Relaxed crystal structures

Sc2SnTe4 (C2/m), relaxed in r2SCAN+rVV10:
{"group": "C2/m", "cell": {"a": 14.707, "b": 4.204, "c": 7.18, "beta": 98.91}, "sites": [["Sc", "4i", 0.2553, 0, 0.7442], ["Sn", "2a", 0, 0, 0], ["Te", "4i", 0.1328, 0, 0.3827], ["Te", "4i", 0.3643, 0, 0.1224]]}
